Relaxed structures from a DFT study of these cases, among others:
- the (131) surface of TiSi2 (Fddd)
- the (111) surface of TiSi2 (Fddd)
- the (110) surface of TiSi2 (Fddd)
- the (113) surface of TiSi2 (Fddd)
- the (100) surface of TiSi2 (Fddd)
- the (010) surface of TiSi2 (Fddd)
- the (011) surface of TiSi2 (Fddd)
- the (101) surface of TiSi2 (Fddd)

They can include metastable forms and reference structures, such as a clean host or a free molecule. Learned potentials proposed many of the starting structures, and made any amorphous part.

A slab (14 Si and 7 Ti atoms), relaxed in rev-vdW-DF2 with the first 3 atoms held:
21
Lattice="4.7812 0 0 -2.3664 4.1545 0 0 0 26" pbc="T T F"
Ti 2.391 0 12.406
Si -0.013 1.397 12.406
Si 2.427 2.758 12.406
Si 2.297 1.352 5.995
Si 0.119 2.803 5.996
Ti -2.366 4.154 6.009
Si 1.22 0.677 8.144
Ti -1.183 2.076 8.1
Si 1.196 3.477 8.144
Si 3.621 0.688 10.276
Ti 1.208 2.077 10.279
Si -1.205 3.466 10.275
Ti 0.001 0 14.533
Si 2.381 1.409 14.536
Si 0.035 2.745 14.536
Si 1.224 0.682 16.668
Ti -1.182 2.077 16.712
Si 1.193 3.471 16.668
Si 3.613 0.586 18.815
Ti 1.208 2.076 18.803
Si -1.197 3.566 18.816

A slab (14 Si and 7 Ti atoms), relaxed in rev-vdW-DF2 with the first 5 atoms held:
21
Lattice="4.8052 0 0 -2.4026 4.2706 0 0 0 27" pbc="T T F"
Si 2.403 0 11.559
Si -1.201 2.135 12.2
Ti 0 0 12.913
Si 1.201 2.135 13.626
Si 2.403 0 14.267
Si 0.276 3.972 6.163
Ti 3.568 2.049 6.777
Si -2.327 4.253 7.404
Si 1.168 2.145 7.929
Ti 2.386 0.002 8.82
Si 3.612 2.119 9.509
Si 2.403 4.26 10.107
Ti 1.197 2.131 10.809
Ti -1.198 2.133 15.018
Si 2.401 4.263 15.72
Si 1.19 2.124 16.317
Ti 2.417 0.008 17.006
Si -1.167 2.15 17.898
Si 2.325 4.257 18.424
Ti 1.238 2.052 19.049
Si -0.271 3.978 19.663

A slab (12 Si and 7 Ti atoms), relaxed in rev-vdW-DF2 with the first 5 atoms held:
19
Lattice="4.8052 0 0 -2.4026 4.2706 0 0 0 26" pbc="T T F"
Si 2.403 0 10.846
Si -1.201 2.135 11.488
Ti 0 0 12.2
Si 1.201 2.135 12.913
Si 2.403 0 13.554
Ti -1.198 2.136 6.203
Si 2.4 4.268 6.561
Si 1.204 2.134 7.328
Ti 0 4.269 7.999
Si 3.603 2.134 8.837
Si 0.001 0 9.402
Ti 1.201 2.135 10.112
Ti -1.202 2.136 14.289
Si 0 0.001 15
Si 1.2 2.136 15.564
Ti 2.402 0.001 16.402
Si 3.602 2.137 17.073
Si -0.001 0.002 17.84
Ti 1.2 2.137 18.198

A slab (14 Si and 6 Ti atoms), relaxed in rev-vdW-DF2 with the first 4 atoms held:
20
Lattice="4.8052 0 0 -2.4026 4.2706 0 0 0 27" pbc="T T F"
Ti 1.201 2.135 11.488
Si 2.403 0 12.2
Si -1.201 2.135 12.842
Ti 0 0 13.554
Si 1.201 2.134 6.261
Si 0 4.27 6.673
Ti -1.201 2.135 7.369
Si 0 0 7.983
Si 1.201 2.135 8.727
Ti 2.403 0 9.434
Si -1.201 2.135 10.122
Si 0 0 10.771
Si 1.202 2.135 14.272
Si 2.403 0 14.92
Ti -1.201 2.135 15.608
Si -2.402 4.27 16.315
Si 1.201 2.135 17.058
Ti 0 4.269 17.673
Si 3.603 2.134 18.369
Si 2.402 4.267 18.781

A slab (16 Si and 8 Ti atoms), relaxed in rev-vdW-DF2 with the first 4 atoms held:
24
Lattice="4.7812 0 0 -3.5738 4.7489 0 0 0 28" pbc="T T F"
Si -0.181 2.133 12.248
Si -2.571 4.053 13.182
Si 2.161 1.538 13.472
Si -0.23 3.458 14.406
Si -2.628 4.154 6.298
Si -1.322 2.205 6.924
Ti -0.178 4.486 7.276
Ti 1.014 1.708 8.057
Si -2.564 3.931 8.657
Si 3.413 1.102 9.421
Si -0.215 3.316 9.709
Si 0.967 0.546 10.695
Ti 2.221 2.738 10.99
Ti -0.203 4.66 11.913
Ti -0.208 0.931 14.741
Ti 2.15 2.853 15.664
Si 2.197 0.296 15.959
Si -0.195 2.275 16.945
Si 0.958 4.489 17.233
Si 2.153 1.659 17.997
Ti -1.424 3.883 18.597
Ti -0.232 1.105 19.378
Si 0.912 3.385 19.73
Si 2.218 1.436 20.356

A slab (14 Si and 8 Ti atoms), relaxed in rev-vdW-DF2 with the first 4 atoms held:
22
Lattice="4.7812 0 0 -3.5738 4.7489 0 0 0 26" pbc="T T F"
Si -0.181 2.133 11.314
Si -2.571 4.053 12.248
Si 2.161 1.538 12.538
Si -0.23 3.458 13.472
Si -1.356 2.251 6.112
Ti -0.15 4.519 6.389
Ti 1.017 1.733 7.253
Si -2.549 3.969 7.406
Si 3.424 1.13 8.522
Si -0.211 3.354 8.802
Si 0.966 0.531 9.709
Ti 2.204 2.752 10.045
Ti -0.197 4.664 11.002
Ti -0.213 0.927 13.784
Ti 2.168 2.84 14.741
Si 2.198 0.311 15.077
Si -0.199 2.237 15.983
Si 0.948 4.461 16.263
Si 2.14 1.621 17.38
Ti -1.428 3.858 17.532
Ti -0.261 1.071 18.396
Si 0.946 3.338 18.673

A slab (12 Si and 8 Ti atoms), relaxed in rev-vdW-DF2 with the first 4 atoms held:
20
Lattice="4.7812 0 0 -3.5738 4.7489 0 0 0 26" pbc="T T F"
Si -0.181 2.133 10.992
Si -2.571 4.053 11.926
Si 2.161 1.538 12.216
Si -0.23 3.458 13.15
Ti -0.098 4.46 6.143
Ti 1.026 1.732 6.979
Si -2.486 3.952 7.167
Si 3.422 1.181 8.126
Si -0.203 3.37 8.474
Si 0.972 0.53 9.389
Ti 2.198 2.751 9.72
Ti -0.193 4.669 10.671
Ti -0.217 0.922 13.471
Ti 2.172 2.84 14.422
Si 2.191 0.313 14.753
Si -0.208 2.221 15.668
Si 0.948 4.41 16.016
Si 2.076 1.639 16.975
Ti -1.437 3.859 17.162
Ti -0.311 1.131 17.998

A slab (16 Si and 8 Ti atoms), relaxed in rev-vdW-DF2 with the first 4 atoms held:
24
Lattice="4.7812 0 0 -3.5738 4.7489 0 0 0 28" pbc="T T F"
Si 0.977 0.526 12.216
Ti 2.197 2.744 12.538
Ti -0.193 4.664 13.472
Si -0.181 2.133 13.794
Ti -1.292 3.551 6.133
Si 3.444 1.026 6.416
Si 1.076 2.916 7.033
Si 1.025 0.392 7.594
Si -1.395 2.336 8.517
Ti -0.156 4.537 8.798
Ti 1.018 1.755 9.719
Si -2.55 3.964 10.043
Si 3.415 1.105 11.001
Si -0.209 3.347 11.284
Si -2.568 4.062 14.726
Si 2.163 1.555 15.009
Si -0.228 3.445 15.967
Ti -0.222 0.905 16.292
Ti 2.157 2.873 17.212
Si 2.19 0.324 17.494
Si -0.231 2.269 18.415
Si 0.925 4.494 18.978
Si 2.132 1.635 19.594
Ti -1.489 3.859 19.877

A slab (16 Si and 6 Ti atoms), relaxed in rev-vdW-DF2 with the first 4 atoms held:
22
Lattice="4.7812 0 0 -3.5738 4.7489 0 0 0 27" pbc="T T F"
Si 0.977 0.526 11.894
Ti 2.197 2.744 12.216
Ti -0.193 4.664 13.15
Si -0.181 2.133 13.472
Si 2.44 1.361 6.232
Si 0.693 2.881 6.756
Si -2.561 4.642 7.414
Si -1.388 2.387 8.227
Ti -0.151 4.577 8.492
Ti 1.004 1.699 9.331
Si -2.576 3.918 9.817
Si 3.427 1.109 10.688
Si -0.227 3.337 10.939
Si -2.551 4.071 14.427
Si 2.15 1.55 14.676
Si -0.202 3.489 15.549
Ti -0.209 0.959 16.034
Ti 2.153 2.829 16.874
Si 2.183 0.27 17.138
Si -0.218 2.763 17.953
Si 1.308 4.525 18.609
Si 3.135 1.296 19.133

A slab (18 Si and 8 Ti atoms), relaxed in rev-vdW-DF2 with the first 4 atoms held:
26
Lattice="4.7812 0 0 -3.5738 4.7489 0 0 0 29" pbc="T T F"
Si -2.547 3.95 12.538
Si 3.417 1.121 13.472
Si -0.206 3.355 13.762
Si 0.977 0.526 14.696
Si -1.806 4.374 5.982
Si -1.365 2.041 6.321
Si 0.979 4.133 7.324
Ti 1.02 1.604 7.516
Ti -1.336 3.545 8.531
Si 3.427 1.032 8.767
Si 1.068 2.934 9.731
Si 0.995 0.428 10.019
Si -1.394 2.343 10.967
Ti -0.175 4.554 11.281
Ti 1.013 1.734 12.211
Ti 2.199 2.743 15.022
Ti -0.187 4.671 15.953
Si -0.175 2.134 16.266
Si -2.565 4.048 17.215
Si 2.144 1.542 17.502
Si -0.215 3.444 18.467
Ti -0.234 0.93 18.703
Ti 2.191 2.872 19.718
Si 2.231 0.343 19.908
Si -0.206 2.433 20.913
Si 0.236 0.102 21.251

A slab (20 Si and 10 Ti atoms), relaxed in rev-vdW-DF2 with the first 6 atoms held:
30
Lattice="4.8052 0 0 0 5.9434 0 0 0 27" pbc="T T F"
Si 3.604 2.2 11.94
Si 2.403 5.172 11.94
Ti 1.201 1.258 12.913
Ti 0 4.23 12.913
Si 3.604 0.317 13.886
Si 2.403 3.289 13.886
Si 3.538 1.834 6.076
Si 2.473 4.816 6.073
Ti 1.186 1.044 6.974
Ti 0.017 4.016 6.972
Si 3.608 0.117 7.905
Si 2.4 3.09 7.901
Si 0 2.116 8.956
Si 1.202 5.087 8.956
Ti 2.407 1.163 9.938
Ti 3.6 4.135 9.937
Si 0.004 0.203 10.927
Si 1.197 3.175 10.927
Si 0.004 2.313 14.9
Si 1.197 5.286 14.9
Ti 2.407 1.354 15.89
Ti 3.6 4.324 15.888
Si 4.804 0.402 16.871
Si 1.201 3.37 16.871
Si 3.605 2.397 17.93
Si 2.397 5.371 17.917
Ti 1.183 1.47 18.856
Ti 0.015 4.445 18.851
Si 2.464 3.662 19.749
Si 3.529 0.662 19.755

A slab (20 Si and 12 Ti atoms), relaxed in rev-vdW-DF2 with the first 4 atoms held:
32
Lattice="4.8052 0 0 0 5.9434 0 0 0 28" pbc="T T F"
Si 0 0.22 12.913
Si 1.201 3.192 12.913
Si 3.604 2.2 13.937
Si 2.403 5.172 13.937
Ti 2.316 0.905 6.169
Ti 3.692 3.877 6.169
Si 4.754 0.08 6.884
Si 1.253 3.051 6.884
Si 3.62 1.976 7.998
Si 2.387 4.947 7.998
Ti 1.211 1.081 8.926
Ti 4.796 4.053 8.926
Si 3.602 0.111 9.955
Si 2.406 3.083 9.955
Si 0.006 2.1 10.959
Si 1.195 5.071 10.959
Ti 2.405 1.155 11.946
Ti 3.602 4.126 11.946
Ti 1.199 1.266 14.904
Ti 0.002 4.237 14.904
Si 3.598 0.321 15.891
Si 2.409 3.292 15.891
Si 0.003 2.308 16.896
Si 1.199 5.28 16.896
Ti 2.393 1.339 17.925
Ti 3.613 4.311 17.924
Si 4.79 0.444 18.853
Si 1.217 3.416 18.853
Si 3.655 2.34 19.967
Si 2.352 5.312 19.966
Ti 1.289 1.515 20.682
Ti 4.718 4.486 20.681

A slab (20 Si and 8 Ti atoms), relaxed in rev-vdW-DF2 with the first 4 atoms held:
28
Lattice="4.8052 0 0 0 5.9434 0 0 0 26" pbc="T T F"
Si 0 0.22 11.94
Si 1.201 3.192 11.94
Si 3.604 2.2 12.965
Si 2.403 5.172 12.965
Si 0.218 5.673 5.885
Si 2.081 3.089 6.579
Si 2.719 5.316 6.843
Si 3.826 1.645 6.96
Ti 1.224 1.054 8.026
Ti 4.77 3.971 7.984
Si 3.618 0.102 9.003
Si 2.357 3.115 9.051
Si 4.796 2.097 10.018
Si 1.2 5.082 9.962
Ti 2.402 1.166 10.963
Ti 3.61 4.135 10.973
Ti 1.208 1.257 13.932
Ti 0 4.226 13.942
Si 3.604 0.311 14.943
Si 2.394 3.295 14.887
Si 4.762 2.277 15.854
Si 1.217 5.291 15.902
Ti 2.37 1.422 16.921
Ti 3.629 4.338 16.879
Si 1.425 3.747 17.944
Si 0.32 0.076 18.062
Si 4.486 2.303 18.327
Si 2.625 5.662 19.018

A slab (22 Si and 11 Ti atoms), relaxed in rev-vdW-DF2 with the first 9 atoms held:
33
Lattice="5.9434 0 0 -5.7498 5.9403 0 0 0 26" pbc="T T F"
Ti 0 0 10.805
Si -1.933 1.997 10.805
Si -3.817 3.943 10.805
Ti 2.972 0 12.007
Si 1.039 1.997 12.007
Si -0.845 3.943 12.007
Si -0.942 0.973 13.208
Ti -2.875 2.97 13.208
Si -4.808 4.967 13.208
Ti 0 0 6.036
Si -1.617 1.929 6.193
Si 1.812 4.012 6.192
Si 1.111 1.9 7.136
Si -0.918 4.041 7.137
Ti 2.971 0 7.213
Si 5.027 0.927 8.42
Ti -2.875 2.97 8.37
Si -4.834 5.013 8.42
Si 2.047 0.969 9.605
Ti 0.097 2.97 9.581
Si -1.853 4.972 9.605
Si 2.034 0.956 14.408
Ti 0.097 2.97 14.432
Si -1.84 4.984 14.408
Ti 0 0 15.643
Si 3.965 2.024 15.594
Si -3.772 3.917 15.594
Ti 2.972 0 16.801
Si 1.134 1.921 16.875
Si -0.94 4.019 16.876
Si -0.999 1.291 17.82
Si 1.193 4.651 17.82
Ti -2.875 2.97 17.978

A slab (20 Si and 12 Ti atoms), relaxed in rev-vdW-DF2 with the first 6 atoms held:
32
Lattice="4.7812 0 0 -1.1591 7.5546 0 0 0 26" pbc="T T F"
Ti 2.294 6.812 11.284
Si 1.099 2.739 11.487
Si -0.084 5.66 12.074
Si 3.44 1.617 12.256
Si 2.257 4.537 12.843
Ti 1.062 0.465 13.046
Ti 0.218 3.013 6.248
Si 2.609 2.189 6.646
Ti 3.582 6.047 6.7
Si 1.206 5.066 7.258
Si 4.54 0.839 7.58
Si 3.553 3.851 8.15
Ti 1.058 7.357 8.31
Ti 1.139 2.7 8.886
Si 3.5 6.159 9.165
Si 3.492 1.513 9.73
Si 1.077 5.058 9.872
Si 1.053 0.403 10.49
Ti 3.477 3.891 10.701
Ti -0.12 3.386 13.629
Si 2.304 6.874 13.839
Si 2.279 2.219 14.457
Si -0.136 5.764 14.6
Si -0.143 1.118 15.164
Ti 2.218 4.576 15.444
Ti 1.139 7.474 16.02
Si -0.196 3.426 16.181
Si 3.596 6.439 16.749
Si 2.15 2.211 17.071
Ti 4.555 1.231 17.629
Si 0.745 5.091 17.685
Ti 3.137 4.265 18.081

A slab (24 Si and 12 Ti atoms), relaxed in rev-vdW-DF2 with the first 8 atoms held:
36
Lattice="4.7812 0 0 -1.1591 7.5546 0 0 0 27" pbc="T T F"
Si 3.49 1.532 11.487
Si 1.074 5.044 11.669
Si 1.05 0.41 12.256
Ti 3.477 3.892 12.458
Ti 2.294 6.812 13.045
Si 1.099 2.739 13.248
Si -0.084 5.66 13.835
Si 3.44 1.617 14.017
Ti 2.267 1.883 6.143
Si 0.307 5.415 6.157
Si 4.653 0.813 6.799
Si 2.305 4.247 6.969
Si 1.138 7.274 7.507
Ti -0.144 3.199 7.722
Ti 3.562 6.096 8.323
Si 2.263 2.034 8.594
Si 1.118 4.965 9.099
Si -0.124 0.92 9.287
Si 3.47 3.815 9.905
Ti 1.115 7.303 10.102
Ti 1.085 2.688 10.72
Si 3.517 6.163 10.883
Si 2.254 4.54 14.621
Ti 1.064 0.46 14.784
Ti -0.126 3.4 15.402
Si 2.301 6.887 15.598
Si 2.272 2.228 16.217
Si -0.129 5.738 16.404
Si -0.115 1.114 16.91
Ti 2.207 4.606 17.181
Ti 1.133 7.502 17.782
Si -0.152 3.428 17.996
Si 3.466 6.453 18.535
Si 2.274 2.333 18.706
Si 0.681 5.284 19.348
Ti -0.122 1.264 19.361

A slab (24 Si and 10 Ti atoms), relaxed in rev-vdW-DF2 with the first 8 atoms held:
34
Lattice="4.7812 0 0 -1.1591 7.5546 0 0 0 27" pbc="T T F"
Si 3.49 1.532 11.284
Si 1.074 5.044 11.466
Si 1.05 0.41 12.053
Ti 3.477 3.892 12.256
Ti 2.294 6.812 12.843
Si 1.099 2.739 13.045
Si -0.084 5.66 13.633
Si 3.44 1.617 13.815
Si 0.369 5.313 5.927
Si 4.349 0.852 6.801
Si 2.249 4.179 6.954
Si 1.115 7.126 7.333
Ti -0.126 3.229 7.571
Si 2.276 2.005 8.114
Ti 3.55 6.099 8.121
Si 1.102 4.999 8.95
Si -0.118 0.897 9.188
Si 3.476 3.774 9.714
Ti 1.094 7.317 9.922
Ti 1.121 2.665 10.478
Si 3.508 6.142 10.686
Si 2.263 4.562 14.413
Ti 1.028 0.484 14.621
Ti -0.104 3.386 15.177
Si 2.295 6.929 15.385
Si 2.267 2.252 15.91
Si -0.112 5.705 16.148
Si -0.126 1.144 16.985
Ti 2.221 4.605 16.978
Ti 1.116 7.474 17.528
Si -0.125 3.578 17.766
Si 3.523 6.523 18.146
Si 2.582 2.297 18.298
Si 0.623 5.39 19.173

A slab (26 Si and 12 Ti atoms), relaxed in rev-vdW-DF2 with the first 6 atoms held:
38
Lattice="4.7812 0 0 -1.1591 7.5546 0 0 0 28" pbc="T T F"
Ti 1.087 2.685 12.256
Si 3.514 6.166 12.458
Si 3.49 1.532 13.046
Si 1.074 5.044 13.228
Si 1.05 0.41 13.815
Ti 3.477 3.892 14.017
Si 2.227 4.187 6.17
Si -0.091 7.535 6.359
Si -0.142 3.094 6.739
Ti 2.322 6.613 6.987
Ti 2.317 1.965 7.541
Si -0.075 5.408 7.621
Si -0.108 0.907 8.272
Si 2.301 4.316 8.584
Si 1.116 7.224 9.113
Ti -0.097 3.211 9.347
Ti 3.525 6.092 9.907
Si 2.307 2.019 10.098
Si 1.129 4.964 10.712
Si -0.14 0.912 10.862
Si 3.455 3.83 11.475
Ti 1.11 7.322 11.66
Ti 2.295 6.809 14.613
Si 1.108 2.746 14.799
Si -0.077 5.663 15.411
Si 3.436 1.612 15.561
Si 2.257 4.557 16.175
Ti 1.04 0.484 16.366
Ti -0.12 3.365 16.927
Si 2.289 6.907 17.16
Si 2.263 2.26 17.689
Si -0.109 5.669 18.001
Si -0.142 1.168 18.652
Ti 2.247 4.61 18.732
Ti 1.083 7.516 19.286
Si -0.073 3.481 19.535
Si 3.496 6.595 19.914
Si 2.34 2.388 20.103

A slab (24 Si and 12 Ti atoms), relaxed in rev-vdW-DF2 with the first 6 atoms held:
36
Lattice="4.7812 0 0 -1.1591 7.5546 0 0 0 27" pbc="T T F"
Ti 1.087 2.685 12.074
Si 3.514 6.166 12.276
Si 3.49 1.532 12.863
Si 1.074 5.044 13.045
Si 1.05 0.41 13.633
Ti 3.477 3.892 13.835
Si -0.066 7.444 5.898
Si -0.143 1.969 6.339
Ti 2.312 6.772 6.797
Ti 2.298 1.877 7.366
Si 0.013 5.588 7.566
Si 2.23 4.345 8.189
Si -0.058 0.758 8.346
Ti -0.131 3.205 9.039
Si 1.092 7.26 8.978
Ti 3.503 6.098 9.716
Si 2.291 2.053 9.909
Si 1.14 4.923 10.478
Si 4.633 0.906 10.765
Si 3.471 3.827 11.255
Ti 1.109 7.311 11.501
Ti 2.295 6.82 14.408
Si 1.093 2.75 14.654
Si -0.07 5.671 15.144
Si 3.423 1.653 15.431
Si 2.272 4.523 16
Ti 1.059 0.479 16.193
Ti -0.088 3.371 16.87
Si 2.311 6.871 16.931
Si -0.161 5.818 17.563
Si 2.332 2.232 17.72
Si 4.548 0.989 18.342
Ti 2.264 4.7 18.542
Ti 1.09 7.36 19.112
Si -0.077 4.608 19.57
Si 3.468 6.687 20.011

A slab (22 Si and 12 Ti atoms), relaxed in rev-vdW-DF2 with the first 6 atoms held:
34
Lattice="4.7812 0 0 -1.1591 7.5546 0 0 0 26" pbc="T T F"
Ti 1.087 2.685 11.487
Si 3.514 6.166 11.689
Si 3.49 1.532 12.276
Si 1.074 5.044 12.458
Si 1.05 0.41 13.046
Ti 3.477 3.892 13.248
Si -0.207 1.874 5.789
Ti 2.551 6.652 6.325
Ti 2.232 1.953 6.802
Si 0.186 5.74 6.79
Si 2.157 4.345 7.703
Si 0.021 0.772 7.791
Si 1.18 7.287 8.362
Ti -0.167 3.227 8.451
Ti 3.54 6.092 9.098
Si 2.268 2.059 9.329
Si 1.136 4.932 9.903
Si 4.634 0.901 10.176
Si 3.471 3.824 10.677
Ti 1.109 7.315 10.907
Ti 2.295 6.816 13.828
Si 1.093 2.751 14.057
Si -0.07 5.675 14.558
Si 3.427 1.644 14.832
Si 2.296 4.517 15.406
Ti 1.024 0.483 15.637
Ti -0.049 3.348 16.283
Si 2.227 6.844 16.373
Si -0.237 5.802 16.944
Si 2.406 2.231 17.032
Si 4.377 0.842 17.942
Ti 2.334 4.622 17.933
Ti 0.852 7.481 18.407
Si -0.008 4.701 18.946

A slab (24 Si and 12 Ti atoms), relaxed in rev-vdW-DF2 with the first 6 atoms held:
36
Lattice="4.9 0 0 -3.5342 7.5199 0 0 0 27" pbc="T T F"
Si 1.741 2.592 12.331
Si 2.919 0.059 12.371
Ti 0.563 5.085 12.351
Ti -0.709 2.2 12.926
Si -1.887 4.694 12.946
Si -3.065 7.226 12.906
Si 0.433 0.076 5.895
Ti -0.658 6.704 6.082
Si -0.433 4.239 6.356
Ti 1.714 5.518 7.661
Si 2.85 3.06 7.765
Si 4.038 0.501 7.898
Si 1.629 0.258 8.175
Ti 0.452 2.716 8.316
Si -0.734 5.273 8.475
Ti 2.917 1.574 10.015
Si 0.585 6.645 10.049
Si 1.739 4.076 10.06
Si -0.714 3.724 10.597
Ti -1.885 6.22 10.623
Si 0.475 1.215 10.666
Si -0.621 6.07 14.61
Ti 1.739 1.066 14.655
Si 0.567 3.561 14.68
Si 4.169 0.64 15.228
Si 3.014 3.209 15.217
Ti 1.837 5.711 15.262
Si 0.587 2.012 16.802
Ti -0.6 4.569 16.961
Si -1.776 7.027 17.101
Si 0.715 6.784 17.379
Si 1.903 4.225 17.512
Ti 3.039 1.768 17.616
Si 0.285 3.046 18.921
Ti 0.511 0.581 19.194
Si -0.58 7.21 19.382

A slab (24 Si and 12 Ti atoms), relaxed in rev-vdW-DF2 with the first 6 atoms held:
36
Lattice="4.9 0 0 -3.5342 7.5199 0 0 0 26" pbc="T T F"
Si 0.469 1.195 11.22
Si -0.709 3.728 11.18
Ti -1.887 6.222 11.2
Si 2.919 0.059 12.946
Si 1.741 2.592 12.906
Ti 0.563 5.085 12.926
Si -2.016 4.609 6.047
Si -3.179 7.053 6.02
Ti -0.772 2.088 6.08
Si 1.667 1.623 6.625
Si 0.438 4.314 6.565
Ti -0.702 6.778 6.632
Si 2.93 3.157 8.255
Ti 1.735 5.602 8.338
Si 4.135 0.573 8.355
Si 1.666 0.25 8.849
Ti 0.477 2.743 8.849
Si -0.712 5.228 8.904
Ti 2.923 1.584 10.632
Si 1.738 4.077 10.644
Si 0.561 6.611 10.611
Ti -0.712 2.203 13.494
Si -1.885 4.697 13.515
Si -3.061 7.23 13.482
Si -0.611 6.08 15.222
Ti 1.735 1.045 15.276
Si 0.546 3.538 15.276
Si 2.978 3.216 15.771
Ti 1.842 5.706 15.788
Si 4.182 0.631 15.87
Si 0.546 2.165 17.501
Ti -0.619 4.531 17.493
Si -1.759 6.994 17.56
Ti 2.985 1.701 18.047
Si 1.858 4.255 18.107
Si 0.695 6.7 18.08

A slab (28 Si and 14 Ti atoms), relaxed in rev-vdW-DF2 with the first 6 atoms held:
42
Lattice="4.9 0 0 0 8.2673 0 0 0 26" pbc="T T F"
Ti 4.473 0 12.282
Ti 2.023 2.067 12.282
Si 4.473 2.78 12.282
Si 2.023 4.846 12.282
Si 4.473 5.488 12.282
Si 2.023 7.554 12.282
Si 0.223 0.455 6.043
Si 2.686 1.61 6.039
Si 0.629 3.549 6.053
Ti 3.09 4.182 6.062
Ti 0.64 6.154 6.062
Si 3.079 6.786 6.05
Ti 1.912 0.006 8.018
Ti 4.363 2.062 8.022
Si 1.912 2.822 8.144
Si 4.38 4.867 8.127
Si 1.93 5.467 8.127
Si 4.361 7.511 8.148
Si 3.165 0.715 10.172
Si 0.715 1.352 10.172
Si 3.205 3.401 10.215
Ti 0.751 4.137 10.203
Ti 3.201 6.197 10.203
Si 0.755 6.933 10.215
Si 0.839 3.4 14.348
Si 3.29 6.932 14.349
Si 0.879 0.714 14.392
Si 3.33 1.351 14.392
Ti 3.293 4.136 14.361
Ti 0.843 6.196 14.361
Si 2.132 2.821 16.416
Si 4.564 4.865 16.437
Si 2.114 5.465 16.437
Si 4.582 7.51 16.42
Ti 2.13 0.002 16.542
Ti 4.581 2.059 16.545
Si 3.809 0.453 18.525
Si 1.367 1.608 18.521
Si 3.413 3.545 18.513
Ti 0.952 4.177 18.502
Ti 3.402 6.15 18.502
Si 0.963 6.782 18.512

A slab (28 Si and 14 Ti atoms), relaxed in rev-vdW-DF2 with the first 10 atoms held:
42
Lattice="4.7812 0 0 0 8.5411 0 0 0 27" pbc="T T F"
Si 2.161 2.135 11.515
Si 4.551 4.271 11.515
Si 1.003 0 12.232
Si 3.393 6.406 12.232
Ti 4.564 2.135 12.912
Ti 2.173 4.271 12.912
Si 3.344 0 13.592
Si 0.953 6.406 13.592
Si 2.186 2.135 14.309
Si 4.576 4.271 14.309
Si 2.461 1.939 6.185
Si 0.068 4.468 6.185
Ti 3.388 6.418 6.713
Ti 0.999 8.53 6.714
Si 4.686 2.209 7.307
Si 2.294 4.197 7.307
Si 3.404 0.051 7.932
Si 1.013 6.356 7.932
Ti 2.218 2.142 8.811
Ti 4.608 4.264 8.811
Si 3.364 6.425 9.387
Si 0.973 8.522 9.388
Si 4.632 2.11 10.165
Si 2.241 4.295 10.165
Ti 3.373 0 10.806
Ti 0.983 6.406 10.806
Ti 0.973 0 15.018
Ti 3.363 6.406 15.018
Si 4.496 2.111 15.659
Si 2.105 4.295 15.659
Si 0.983 6.425 16.437
Si 3.374 8.522 16.436
Ti 2.129 2.142 17.013
Ti 4.519 4.264 17.013
Si 0.942 0.051 17.892
Si 3.332 6.355 17.893
Si 4.442 2.209 18.518
Si 2.051 4.197 18.517
Ti 0.957 6.418 19.11
Ti 3.348 8.53 19.11
Si 1.886 1.938 19.639
Si 4.276 4.468 19.64

A slab (24 Si and 14 Ti atoms), relaxed in rev-vdW-DF2 with the first 10 atoms held:
38
Lattice="4.7812 0 0 0 8.5411 0 0 0 26" pbc="T T F"
Si 2.161 2.135 10.835
Si 4.551 4.271 10.835
Si 1.003 0 11.551
Si 3.393 6.406 11.551
Ti 4.564 2.135 12.232
Ti 2.173 4.271 12.232
Si 3.344 0 12.912
Si 0.953 6.406 12.912
Si 2.186 2.135 13.629
Si 4.576 4.271 13.629
Ti 1.061 0.02 6.097
Ti 3.453 6.391 6.096
Si 4.615 2.073 6.751
Si 2.233 4.335 6.753
Si 3.418 0.012 7.279
Si 1.029 6.396 7.276
Ti 2.199 2.13 8.052
Ti 4.594 4.277 8.053
Si 3.347 6.413 8.744
Si 0.955 8.534 8.744
Si 4.604 2.13 9.469
Si 2.215 4.277 9.47
Ti 3.382 0.002 10.157
Ti 0.991 6.403 10.156
Ti 0.965 0.003 14.307
Ti 3.355 6.403 14.307
Si 4.522 2.13 14.994
Si 2.132 4.277 14.994
Si 1 6.413 15.719
Si 3.391 8.534 15.72
Ti 2.146 2.13 16.411
Ti 4.535 4.277 16.411
Si 0.927 0.012 17.186
Si 3.317 6.395 17.186
Si 4.509 2.073 17.713
Si 2.117 4.335 17.711
Ti 3.284 0.019 18.366
Ti 0.894 6.389 18.366

A slab (28 Si and 12 Ti atoms), relaxed in rev-vdW-DF2 with the first 8 atoms held:
40
Lattice="4.7812 0 0 0 8.5411 0 0 0 27" pbc="T T F"
Ti 3.381 0 11.551
Ti 0.99 6.406 11.551
Si 2.161 2.135 12.232
Si 4.551 4.271 12.232
Si 1.003 0 12.948
Si 3.393 6.406 12.948
Ti 4.564 2.135 13.628
Ti 2.173 4.271 13.628
Si 3.445 0.388 6.492
Si 1.055 6.02 6.492
Si 1.93 2.36 6.599
Si 4.32 4.048 6.599
Ti 3.421 6.443 7.396
Ti 1.03 8.506 7.395
Si 4.573 2.093 8.083
Si 2.182 4.315 8.083
Si 1.025 6.458 8.921
Si 3.416 8.49 8.921
Ti 2.181 2.156 9.42
Ti 4.572 4.25 9.421
Si 0.953 0.046 10.167
Si 3.343 6.36 10.166
Si 4.59 2.159 10.884
Si 2.2 4.247 10.884
Si 0.963 6.43 14.295
Si 3.354 8.517 14.295
Si 2.211 2.09 15.014
Si 4.601 4.316 15.013
Ti 3.372 6.427 15.759
Ti 0.981 8.521 15.759
Si 4.529 2.188 16.258
Si 2.138 4.219 16.259
Si 3.372 0.044 17.096
Si 0.981 6.362 17.097
Ti 2.134 2.172 17.784
Ti 4.525 4.234 17.785
Si 3.624 6.631 18.581
Si 1.235 8.317 18.581
Si 4.5 1.748 18.687
Si 2.11 4.658 18.687
